Relaxed surfaces of HfZr5N5 (C2/m)

Miller indices refer to the conventional cell with roughly a = 10.2 Å, b = 4.6 Å, c = 6.4 Å, beta = 108.6°. A slab's termination, or an adsorbate's site, needn't be the most stable one. Unless it was free, the lattice is the bulk crystal's, which may come from another functional.

A (010) slab (5 Hf, 25 N and 25 Zr atoms), relaxed in PBEsol:
55
Lattice="6.4138 0 0 -3.1562 9.6466 0 0 0 24.104" pbc="T T F"
N 0.039 3.237 7.439
N 3.196 3.226 7.404
N 0.062 6.421 7.404
N 3.218 6.41 7.439
N 0 0 7.475
Zr -1.578 4.823 7.549
Zr 1.553 1.675 7.594
Zr 4.869 1.709 7.609
Zr -1.612 7.938 7.609
Zr 1.705 7.971 7.594
Hf 1.629 4.823 7.655
Hf 0 0 9.798
Zr 3.207 0 9.782
N 1.579 1.598 9.775
N 4.838 1.57 9.785
Zr 0.021 3.194 9.782
Zr 3.2 3.151 9.793
N 1.629 4.823 9.796
Zr 0.057 6.496 9.793
Zr 3.236 6.453 9.782
N 1.679 8.048 9.775
N -1.581 8.077 9.785
N 0 0 12.052
Zr 1.584 1.647 12.052
Zr 4.85 1.7 12.052
N 0.041 3.24 12.052
N 3.201 3.252 12.052
Zr -1.578 4.823 12.052
Hf 1.629 4.823 12.052
N 0.057 6.395 12.052
N 3.217 6.406 12.052
Zr -1.593 7.947 12.052
Zr 1.673 8 12.052
Hf 0 0 14.306
Zr 3.207 0 14.322
N 1.579 1.598 14.329
N 4.838 1.57 14.319
Zr 0.021 3.194 14.322
Zr 3.2 3.151 14.311
N 1.629 4.823 14.308
Zr 0.057 6.496 14.311
Zr 3.236 6.453 14.322
N 1.679 8.048 14.329
N -1.581 8.077 14.319
Hf 1.629 4.823 16.449
Zr 1.553 1.675 16.51
Zr 4.869 1.709 16.495
Zr -1.612 7.938 16.495
Zr 1.705 7.971 16.51
N 0 0 16.629
Zr -1.578 4.823 16.555
N 0.039 3.237 16.665
N 3.196 3.226 16.7
N 0.062 6.421 16.7
N 3.218 6.41 16.665

A (20-1) slab (3 Hf, 15 N and 15 Zr atoms), relaxed in PBEsol with the first 11 atoms held:
33
Lattice="4.552 0 0 2.276 6.7941 0 0 0 26.5038" pbc="T T F"
N 4.552 0.009 12.131
Zr 2.276 0.052 12.082
Zr 4.552 2.225 12.102
N 2.276 2.268 12.053
Zr 2.276 4.536 12.092
Zr 2.276 2.295 14.287
Hf 0 0 14.369
N 2.276 0 14.369
N 4.552 2.225 14.378
N 2.276 4.57 14.359
Zr 4.552 4.5 14.451
N 2.276 2.273 7.53
N 4.552 4.557 7.47
Zr 2.276 0.022 7.642
Zr 4.552 2.377 7.643
Zr 2.276 4.473 7.639
N 2.276 0.056 9.783
N 4.552 2.274 9.798
N 2.276 4.504 9.808
Zr 4.552 4.566 9.761
Hf 2.276 2.285 9.851
Zr 2.276 6.774 9.896
Zr 4.552 2.259 16.628
Zr 2.276 4.553 16.62
N 2.276 6.779 16.619
Zr 4.552 6.761 16.635
N 4.552 4.543 16.684
Zr 4.552 0.025 18.795
Hf 4.552 4.506 18.796
Zr 2.276 2.249 18.886
N 4.552 2.287 19.008
N 2.276 4.526 18.981
N 4.552 6.764 18.999
